Relaxed surfaces of AgMgInSe3 (Cm)

Miller indices refer to the conventional cell with roughly a = 14.3 Å, b = 4.3 Å, c = 6.1 Å, beta = 115.3°. A slab's termination, or an adsorbate's site, needn't be the most stable one. Unless it was free, the lattice is the bulk crystal's, which may come from another functional.

A (010) slab (4 Ag, 4 In, 4 Mg and 12 Se atoms), relaxed in RPBE with the first 12 atoms held:
24
Lattice="6.2184 0 0 -0.0316 13.0623 0 0 0 20.937" pbc="T T F"
In 2.992 2.19 9.379
Se 1.448 4.346 9.379
Ag 3.103 6.533 9.379
Se 1.482 8.794 9.379
Mg 3.069 10.942 9.379
Se 1.563 13.056 9.379
Ag 0.01 0.002 11.558
Se 4.607 2.263 11.558
Mg 6.194 4.411 11.558
Se 4.688 6.525 11.558
In 6.085 8.721 11.558
Se 4.542 10.877 11.558
Se 4.544 6.53 6.942
Se 4.402 10.861 7.132
Se 4.38 2.29 7.163
In 5.625 8.702 7.717
Ag 5.677 0.057 7.774
Mg 5.677 4.384 7.753
In 2.532 2.171 13.22
Ag 2.552 6.588 13.163
Mg 2.552 10.915 13.184
Se 1.309 4.33 13.805
Se 1.255 8.821 13.774
Se 1.45 -0.001 13.995

A (010) slab with N added as an adsorbate (4 Ag, 4 In, 4 Mg, 1 N and 12 Se atoms, net moment 1 μB), relaxed in RPBE with the first 12 atoms held:
25
Lattice="6.2184 0 0 -0.0316 13.0623 0 0 0 20.937" pbc="T T F"
Se 4.544 6.53 5.692
Se 4.38 2.29 5.913
Se 4.402 10.861 5.882
Ag 5.677 0.057 6.524
Mg 5.677 4.384 6.503
In 5.625 8.702 6.467
In 2.992 2.19 8.129
Se 1.448 4.346 8.129
Ag 3.103 6.533 8.129
Se 1.482 8.794 8.129
Mg 3.069 10.942 8.129
Se 1.563 13.056 8.129
Se 4.693 2.284 10.241
Ag 6.092 12.951 10.184
Se 4.727 6.497 10.318
Se 4.486 10.796 10.318
Mg 0.109 4.454 10.421
In 6.181 8.68 10.474
Ag 2.633 6.522 12.009
In 2.818 2.121 12.097
Mg 2.557 11.127 12.066
N 2.423 0.078 12.559
Se 1.447 8.835 12.594
Se 1.436 4.207 12.662
Se 0.564 12.855 12.84

A (010) slab with N added as an adsorbate (4 Ag, 4 In, 4 Mg, 1 N and 12 Se atoms, net moment 1 μB), relaxed in RPBE with the first 12 atoms held:
25
Lattice="6.2184 0 0 -0.0316 13.0623 0 0 0 20.937" pbc="T T F"
Se 4.544 6.53 5.692
Se 4.38 2.29 5.913
Se 4.402 10.861 5.882
Ag 5.677 0.057 6.524
Mg 5.677 4.384 6.503
In 5.625 8.702 6.467
In 2.992 2.19 8.129
Se 1.448 4.346 8.129
Ag 3.103 6.533 8.129
Se 1.482 8.794 8.129
Mg 3.069 10.942 8.129
Se 1.563 13.056 8.129
Se 5.404 10.685 9.816
N 3.629 10.847 10.127
Se 4.683 2.059 10.294
Se 4.786 6.379 10.307
Mg 0.06 4.265 10.418
Ag 0.643 13.032 10.598
In 0.269 8.339 10.657
Mg 2.624 10.736 11.868
In 2.694 1.983 12.012
Ag 2.8 6.261 12.062
Se 1.412 4.105 12.644
Se 1.669 8.555 12.825
Se 1.689 12.879 13.019

A (010) slab with N added as an adsorbate (4 Ag, 4 In, 4 Mg, 1 N and 12 Se atoms, net moment 1 μB), relaxed in RPBE with the first 12 atoms held:
25
Lattice="6.2184 0 0 -0.0316 13.0623 0 0 0 20.937" pbc="T T F"
Se 4.544 6.53 5.692
Se 4.38 2.29 5.913
Se 4.402 10.861 5.882
Ag 5.677 0.057 6.524
Mg 5.677 4.384 6.503
In 5.625 8.702 6.467
In 2.992 2.19 8.129
Se 1.448 4.346 8.129
Ag 3.103 6.533 8.129
Se 1.482 8.794 8.129
Mg 3.069 10.942 8.129
Se 1.563 13.056 8.129
Se 4.837 12.227 9.946
N 4.252 10.411 9.951
Se 4.696 2.42 10.233
In 5.895 8.895 10.27
Mg 0.068 4.594 10.386
Se 4.618 6.598 10.354
Ag 1.018 12.923 10.759
Mg 2.956 10.768 11.589
Ag 2.387 6.672 11.916
In 2.836 2.286 12.062
Se 1.245 9.052 12.377
Se 1.369 4.313 12.644
Se 2.303 12.983 12.996

A (010) slab with N added as an adsorbate (4 Ag, 4 In, 4 Mg, 1 N and 12 Se atoms, net moment 1 μB), relaxed in RPBE with the first 12 atoms held:
25
Lattice="6.2184 0 0 -0.0316 13.0623 0 0 0 20.937" pbc="T T F"
Se 4.544 6.53 5.692
Se 4.38 2.29 5.913
Se 4.402 10.861 5.882
Ag 5.677 0.057 6.524
Mg 5.677 4.384 6.503
In 5.625 8.702 6.467
In 2.992 2.19 8.129
Se 1.448 4.346 8.129
Ag 3.103 6.533 8.129
Se 1.482 8.794 8.129
Mg 3.069 10.942 8.129
Se 1.563 13.056 8.129
Se 4.715 2.24 10.315
Se 4.711 6.497 10.258
Se 4.581 10.931 10.273
Mg 0.139 4.467 10.445
In 6.09 8.722 10.405
Ag 0.356 0.02 10.508
Ag 2.601 6.903 11.727
Mg 2.613 10.86 11.911
N 1.392 4.841 12.004
In 3.157 1.913 12.468
Se 1.207 8.872 12.64
Se 1.55 12.955 12.888
Se 2.15 4.216 13.455

A (010) slab with N added as an adsorbate (4 Ag, 4 In, 4 Mg, 1 N and 12 Se atoms, net moment 1 μB), relaxed in RPBE with the first 12 atoms held:
25
Lattice="6.2184 0 0 -0.0316 13.0623 0 0 0 20.937" pbc="T T F"
Se 4.544 6.53 5.692
Se 4.38 2.29 5.913
Se 4.402 10.861 5.882
Ag 5.677 0.057 6.524
Mg 5.677 4.384 6.503
In 5.625 8.702 6.467
In 2.992 2.19 8.129
Se 1.448 4.346 8.129
Ag 3.103 6.533 8.129
Se 1.482 8.794 8.129
Mg 3.069 10.942 8.129
Se 1.563 13.056 8.129
Se 4.677 2.22 10.318
Se 4.686 6.469 10.277
Se 4.578 10.889 10.296
Mg 0.048 4.403 10.359
In 6.082 8.687 10.413
Ag 0.513 0.135 10.583
Ag 2.618 6.589 11.901
Mg 2.573 10.708 11.909
In 3.001 2.574 12.347
N 1.775 12.544 12.301
Se 1.235 8.705 12.63
Se 1.267 4.412 12.651
Se 2.727 0.264 13.627

A (010) slab (4 Ag, 4 In, 4 Mg and 12 Se atoms), relaxed in RPBE with the first 12 atoms held:
24
Lattice="6.2184 0 0 -0.0316 13.0623 0 0 0 20.937" pbc="T T F"
Se 4.544 6.53 5.692
Se 4.38 2.29 5.913
Se 4.402 10.861 5.882
Ag 5.677 0.057 6.524
Mg 5.677 4.384 6.503
In 5.625 8.702 6.467
In 2.992 2.19 8.129
Se 1.448 4.346 8.129
Ag 3.103 6.533 8.129
Se 1.482 8.794 8.129
Mg 3.069 10.942 8.129
Se 1.563 13.056 8.129
Se 4.644 2.209 10.308
Se 4.697 6.526 10.303
Se 4.626 10.924 10.269
Mg 0.024 4.439 10.393
In 6.152 8.706 10.439
Ag 0.333 12.986 10.537
Mg 2.685 10.931 11.943
In 2.622 2.17 11.993
Ag 2.607 6.557 11.958
Se 1.365 4.307 12.619
Se 1.382 8.838 12.591
Se 1.595 13.053 12.911

A (010) slab with H added as an adsorbate (4 Ag, 1 H, 4 In, 4 Mg and 12 Se atoms), relaxed in RPBE with the first 12 atoms held:
25
Lattice="6.2184 0 0 -0.0316 13.0623 0 0 0 20.937" pbc="T T F"
Se 4.544 6.53 5.692
Se 4.38 2.29 5.913
Se 4.402 10.861 5.882
Ag 5.677 0.057 6.524
Mg 5.677 4.384 6.503
In 5.625 8.702 6.467
In 2.992 2.19 8.129
Se 1.448 4.346 8.129
Ag 3.103 6.533 8.129
Se 1.482 8.794 8.129
Mg 3.069 10.942 8.129
Se 1.563 13.056 8.129
Se 4.793 6.527 10.225
Se 4.596 11.017 10.307
Se 4.573 2.205 10.37
Mg 0.04 4.342 10.425
In 6.109 8.811 10.367
Ag 0.324 0.129 10.534
In 2.203 2.097 11.745
Ag 3.061 5.676 11.834
Mg 2.66 11.185 11.964
H 2.284 7.959 12.243
Se 1.332 9.025 12.695
Se 1.191 4.315 12.783
Se 1.4 13.027 13.071

A (010) slab with H added as an adsorbate (4 Ag, 1 H, 4 In, 4 Mg and 12 Se atoms), relaxed in RPBE with the first 12 atoms held:
25
Lattice="6.2184 0 0 -0.0316 13.0623 0 0 0 20.937" pbc="T T F"
Se 4.544 6.53 5.692
Se 4.38 2.29 5.913
Se 4.402 10.861 5.882
Ag 5.677 0.057 6.524
Mg 5.677 4.384 6.503
In 5.625 8.702 6.467
In 2.992 2.19 8.129
Se 1.448 4.346 8.129
Ag 3.103 6.533 8.129
Se 1.482 8.794 8.129
Mg 3.069 10.942 8.129
Se 1.563 13.056 8.129
Se 4.901 6.551 10.171
Se 4.642 2.163 10.321
Se 4.613 11.007 10.288
Mg 0.099 4.222 10.461
In 0.064 8.944 10.462
Ag 0.426 0.069 10.578
H 4.072 6.58 11.417
In 2.355 2.059 11.758
Mg 2.768 11.044 12.066
Ag 1.851 6.527 12.647
Se 1.351 8.997 12.738
Se 1.128 4.142 12.841
Se 1.547 12.995 13.064
